Relaxed surfaces of Zr3AsTe3 (P21/m)

Miller indices refer to the conventional cell with roughly a = 8.2 Å, b = 4.0 Å, c = 11.3 Å, beta = 91.1°. A slab's termination, or an adsorbate's site, needn't be the most stable one. Unless it was free, the lattice is the bulk crystal's, which may come from another functional.

A (101) slab with Te2 beyond the crystal's formula (4 As, 14 Te and 12 Zr atoms), relaxed in r2SCAN:
30
Lattice="4.0044 0 0 0 14.0155 0 0 0 28.4713" pbc="T T F"
Te 3.003 2.928 7.54
Te 3.003 9.995 7.65
Te 1.001 13.549 7.585
Zr 1.001 11.183 9.224
Zr 3.003 0.603 9.428
Zr 1.001 3.714 9.456
Te 3.003 5.293 10.835
Te 1.001 8.775 10.946
As 3.003 12.318 10.886
As 1.001 1.637 10.956
Zr 3.003 2.778 12.331
Zr 3.003 10.186 12.44
Zr 1.001 13.462 12.406
Te 1.001 4.202 14.143
Te 3.003 7.615 14.138
Te 3.003 0.609 14.329
Te 1.001 11.212 14.333
Zr 1.001 8.64 16.031
Zr 1.001 2.033 16.141
Zr 3.003 5.364 16.065
As 3.003 3.174 17.516
Te 3.003 10.052 17.525
As 1.001 6.508 17.586
Te 1.001 13.533 17.637
Zr 3.003 1.097 19.015
Zr 1.001 4.208 19.043
Zr 3.003 7.643 19.247
Te 1.001 8.831 20.822
Te 1.001 1.883 20.932
Te 3.003 5.278 20.887

A (101) slab with Te2 beyond the crystal's formula (8 As, 26 Te and 24 Zr atoms), relaxed in r2SCAN:
58
Lattice="8.0088 0 0 0 14.0155 0 0 0 28.4713" pbc="T T F"
Te 3.004 2.833 7.511
Te 7.008 2.877 7.497
Te 0.981 13.441 7.6
Te 5.024 13.443 7.609
Te 3.002 10.008 7.783
Zr 2.996 0.564 9.441
Zr 7.013 0.591 9.431
Zr 0.994 3.654 9.416
Zr 5.014 3.652 9.415
Zr 1.266 11.361 9.527
Zr 4.74 11.354 9.524
Te 3.004 5.248 10.766
Te 7.008 5.262 10.785
Te 1.003 8.8 10.897
Te 5.01 8.796 10.906
As 7.008 12.304 10.873
As 0.995 1.615 10.96
As 5.011 1.607 10.958
As 3.005 12.409 11.11
Zr 3.005 2.755 12.302
Zr 7.007 2.768 12.304
Zr 7.014 10.188 12.403
Zr 0.979 13.446 12.439
Zr 5.029 13.438 12.443
Zr 3.007 10.137 12.554
Te 1.002 4.176 14.114
Te 5.004 4.191 14.121
Te 2.965 7.61 14.092
Te 7.039 7.622 14.113
Te 3.005 0.62 14.35
Te 7.007 0.635 14.358
Te 0.97 11.205 14.359
Te 5.044 11.216 14.379
Zr 5.002 8.689 15.917
Zr 2.98 5.389 16.028
Zr 7.03 5.38 16.033
Zr 0.994 8.639 16.068
Zr 1.001 2.044 16.167
Zr 5.004 2.057 16.17
As 5.004 6.417 17.361
As 2.998 3.204 17.514
As 7.014 3.196 17.511
As 1.001 6.522 17.599
Te 2.998 10.03 17.565
Te 7.006 10.026 17.574
Te 1.001 13.565 17.686
Te 5.004 13.579 17.705
Zr 3.269 7.472 18.947
Zr 6.743 7.466 18.945
Zr 0.995 4.22 19.04
Zr 5.013 4.248 19.03
Zr 2.995 1.159 19.056
Zr 7.014 1.157 19.055
Te 5.007 8.819 20.689
Te 2.984 5.384 20.863
Te 7.028 5.386 20.872
Te 1 1.934 20.975
Te 5.005 1.979 20.96

A (101) slab with Te8Zr2 beyond the crystal's formula (8 As, 32 Te and 26 Zr atoms), relaxed in r2SCAN:
66
Lattice="4.0044 0 0 0 28.0309 0 0 0 34.7123" pbc="T T F"
Te 1.001 5.004 7.216
Zr 3.003 5.13 9.168
Te 3.003 2.681 10.517
Te 1.001 13.61 10.748
Te 3.003 16.986 10.711
Te 1.001 27.418 10.673
Te 3.003 10.092 10.808
Te 3.003 23.881 10.796
Te 1.001 6.417 10.872
Zr 1.001 3.887 12.393
Zr 1.001 11.262 12.405
Zr 1.001 25.095 12.351
Zr 3.003 0.483 12.524
Zr 3.003 14.662 12.604
Zr 1.001 17.761 12.63
As 1.001 1.677 13.911
Te 3.003 5.242 13.969
Te 3.003 19.332 14.012
As 3.003 26.268 13.992
Te 1.001 8.823 14.074
As 3.003 12.366 14.069
As 1.001 15.688 14.134
Te 1.001 22.728 14.107
Zr 3.003 2.708 15.331
Zr 1.001 27.495 15.433
Zr 3.003 16.822 15.509
Zr 3.003 10.21 15.593
Zr 1.001 13.503 15.592
Zr 3.003 24.16 15.582
Te 1.001 4.153 17.197
Te 3.003 7.599 17.217
Te 1.001 18.231 17.337
Te 3.003 21.602 17.289
Te 3.003 0.596 17.376
Te 1.001 25.255 17.424
Te 1.001 11.227 17.496
Te 3.003 14.674 17.515
Zr 3.003 5.323 19.121
Zr 1.001 8.617 19.119
Zr 1.001 22.698 19.13
Zr 1.001 2.004 19.203
Zr 3.003 19.362 19.28
Zr 1.001 16.118 19.381
As 3.003 3.139 20.578
As 1.001 6.461 20.644
Te 3.003 10.004 20.638
Te 3.003 24.129 20.605
Te 1.001 13.585 20.743
As 1.001 20.589 20.72
Te 1.001 27.526 20.7
As 3.003 17.149 20.801
Zr 3.003 1.066 22.083
Zr 1.001 4.164 22.109
Zr 1.001 18.344 22.189
Zr 3.003 7.564 22.307
Zr 3.003 14.94 22.319
Zr 3.003 21.763 22.361
Te 3.003 12.41 23.84
Te 1.001 8.735 23.904
Te 1.001 22.976 23.916
Te 1.001 1.841 24.002
Te 3.003 5.216 23.964
Te 3.003 19.439 24.039
Te 1.001 16.146 24.195
Zr 1.001 13.697 25.544
Te 3.003 13.823 27.496

A (101) slab with Te12Zr6 beyond the crystal's formula (4 As, 24 Te and 18 Zr atoms), relaxed in r2SCAN:
46
Lattice="8.0088 0 0 0 14.0155 0 0 0 28.126" pbc="T T F"
Te 5.024 5.089 7.492
Te 1.015 6.674 7.708
Zr 3.076 5.404 9.474
Zr 6.961 5.415 9.489
Zr 0.995 8.615 9.857
Te 3.005 2.824 10.568
Te 7.02 2.833 10.569
Te 3.066 10.166 10.627
Te 6.935 10.151 10.657
Te 5.005 13.549 10.676
Te 1.005 13.556 10.666
Te 5.006 6.521 11.181
Te 1.024 6.394 11.425
Zr 1.008 11.366 12.497
Zr 3.001 0.58 12.579
Zr 7.016 0.601 12.563
Zr 1.014 3.778 12.599
Zr 5.007 3.81 12.567
Zr 4.99 11.397 12.567
Te 4.974 8.875 13.936
Te 1.016 8.883 13.977
As 7.016 12.387 14.024
As 0.992 1.629 14.102
As 5.023 1.646 14.07
Te 6.993 5.132 14.149
As 2.986 12.37 14.056
Te 3.035 5.14 14.19
Zr 6.995 10.237 15.527
Zr 5.008 13.435 15.547
Zr 3.019 2.619 15.559
Zr 7.001 2.649 15.629
Zr 3.002 10.206 15.559
Zr 0.992 13.415 15.563
Te 6.984 7.622 16.701
Te 3.002 7.495 16.945
Te 3.004 0.466 17.45
Te 7.003 0.459 17.46
Te 4.943 3.849 17.499
Te 1.074 3.865 17.469
Te 0.989 11.182 17.557
Te 5.004 11.191 17.558
Zr 7.014 5.401 18.27
Zr 1.047 8.6 18.637
Zr 4.933 8.611 18.652
Te 6.994 7.342 20.418
Te 2.985 8.926 20.634

A (101) slab with Te6Zr2 beyond the crystal's formula (8 As, 30 Te and 26 Zr atoms), relaxed in r2SCAN:
64
Lattice="4.0044 0 0 0 28.0309 0 0 0 34.7123" pbc="T T F"
Te 1.001 4.704 7.205
Zr 3.003 4.923 9.153
Te 3.003 16.85 10.54
Te 3.003 2.524 10.582
Te 1.001 13.434 10.608
Te 1.001 6.286 10.792
Te 3.003 9.911 10.761
Te 1.001 27.184 10.885
Zr 1.001 11.122 12.323
Zr 1.001 3.821 12.415
Zr 3.003 14.529 12.434
Zr 1.001 17.638 12.459
Zr 3.003 0.496 12.689
Zr 1.001 25.535 13.121
Te 3.003 19.228 13.832
Te 3.003 5.25 13.946
As 1.001 15.555 13.944
As 1.001 1.712 14.05
As 3.003 12.267 13.964
Te 1.001 22.877 13.995
Te 1.001 8.736 14.072
As 3.003 26.454 14.453
Zr 3.003 16.686 15.299
Zr 3.003 2.794 15.404
Zr 1.001 13.429 15.478
Zr 3.003 10.164 15.553
Zr 1.001 27.621 15.724
Zr 3.003 24.095 15.807
Te 1.001 18.056 17.13
Te 3.003 21.536 17.098
Te 1.001 4.21 17.323
Te 3.003 7.618 17.277
Te 1.001 11.209 17.436
Te 3.003 14.617 17.39
Te 3.003 0.77 17.583
Te 1.001 25.322 17.614
Zr 1.001 22.763 18.905
Zr 3.003 19.237 18.988
Zr 3.003 5.398 19.234
Zr 1.001 8.663 19.159
Zr 1.001 16.033 19.309
Zr 1.001 2.141 19.413
As 1.001 20.404 20.259
Te 3.003 10.091 20.64
As 1.001 6.56 20.749
As 3.003 17.114 20.662
Te 3.003 23.981 20.717
As 3.003 3.272 20.769
Te 1.001 13.577 20.766
Te 1.001 27.63 20.88
Zr 3.003 21.323 21.591
Zr 1.001 18.331 22.023
Zr 3.003 1.189 22.253
Zr 1.001 4.298 22.279
Zr 3.003 15.005 22.298
Zr 3.003 7.705 22.389
Te 3.003 19.674 23.827
Te 3.003 12.541 23.92
Te 1.001 8.916 23.951
Te 3.003 5.392 24.104
Te 1.001 16.302 24.13
Te 1.001 1.977 24.172
Zr 1.001 13.904 25.559
Te 3.003 14.122 27.507

A (101) slab (4 As, 12 Te and 12 Zr atoms), relaxed in r2SCAN:
28
Lattice="4.0044 0 0 0 14.0155 0 0 0 28.4713" pbc="T T F"
Te 3.003 2.631 7.409
Te 1.001 13.133 7.67
Zr 1.001 3.523 9.301
Zr 3.003 0.488 9.426
Zr 1.001 11.478 9.921
Te 3.003 5.188 10.598
As 1.001 1.539 10.918
Te 1.001 8.838 10.859
As 3.003 12.41 11.235
Zr 3.003 2.742 12.173
Zr 3.003 10.092 12.65
Zr 1.001 13.494 12.594
Te 3.003 7.551 13.977
Te 1.001 4.071 14.069
Te 3.003 0.74 14.402
Te 1.001 11.275 14.494
Zr 1.001 8.735 15.822
Zr 3.003 5.332 15.878
Zr 1.001 2.069 16.298
As 1.001 6.417 17.236
As 3.003 3.272 17.553
Te 3.003 9.989 17.612
Te 1.001 13.639 17.873
Zr 3.003 7.349 18.551
Zr 1.001 4.323 19.045
Zr 3.003 1.288 19.17
Te 3.003 5.694 20.802
Te 1.001 2.18 21.063

A (101) slab with Te10Zr4 beyond the crystal's formula (8 As, 34 Te and 28 Zr atoms), relaxed in r2SCAN:
70
Lattice="8.0088 0 0 0 14.0155 0 0 0 34.7123" pbc="T T F"
Te 0.993 5.306 7.241
Te 5.004 4.604 7.255
Zr 3.025 5.084 9.174
Zr 6.978 5.069 9.173
Te 2.998 2.651 10.537
Te 7.005 2.632 10.552
Te 1.023 13.35 10.744
Te 4.978 13.349 10.738
Te 5.004 6.402 10.824
Te 0.998 6.358 10.897
Te 7.009 9.99 10.954
Zr 4.998 3.834 12.425
Zr 1.004 3.877 12.402
Zr 3.005 0.512 12.58
Zr 7.002 0.49 12.584
Zr 0.74 11.321 12.705
Zr 5.27 11.322 12.707
As 0.999 1.683 13.973
As 5.002 1.679 13.976
Te 3.014 5.243 13.981
Te 6.993 5.226 13.975
As 3.007 12.287 14.043
Te 1.013 8.776 14.063
Te 5.004 8.78 14.064
As 7.008 12.383 14.285
Zr 3.002 2.729 15.364
Zr 7.003 2.718 15.375
Zr 1.025 13.486 15.542
Zr 4.982 13.511 15.533
Zr 3.008 10.165 15.576
Zr 7.014 10.096 15.731
Te 5.004 4.142 17.248
Te 1 4.162 17.246
Te 3.03 7.58 17.226
Te 6.971 7.565 17.202
Te 7.009 0.649 17.466
Te 3.005 0.67 17.465
Te 4.979 11.246 17.486
Te 1.038 11.262 17.51
Zr 0.994 8.731 18.982
Zr 5.001 8.661 19.137
Zr 3.027 5.316 19.179
Zr 6.983 5.341 19.17
Zr 1.006 2.094 19.337
Zr 5.007 2.082 19.349
As 1.001 6.443 20.427
Te 3.005 10.047 20.649
Te 6.996 10.05 20.649
As 3.007 3.132 20.736
As 7.009 3.128 20.74
As 5.002 6.54 20.669
Te 1.016 13.601 20.738
Te 4.994 13.584 20.731
Zr 2.739 7.504 22.005
Zr 7.268 7.505 22.008
Zr 1.007 4.321 22.129
Zr 5.004 4.3 22.133
Zr 7.005 0.934 22.31
Zr 3.011 0.977 22.288
Te 0.999 8.836 23.759
Te 7.011 12.468 23.815
Te 3.004 12.424 23.889
Te 3.03 5.478 23.974
Te 6.986 5.477 23.968
Te 1.003 2.179 24.16
Te 5.011 2.16 24.175
Zr 4.984 13.743 25.539
Zr 1.031 13.758 25.539
Te 3.005 0.207 27.457
Te 7.015 13.521 27.471
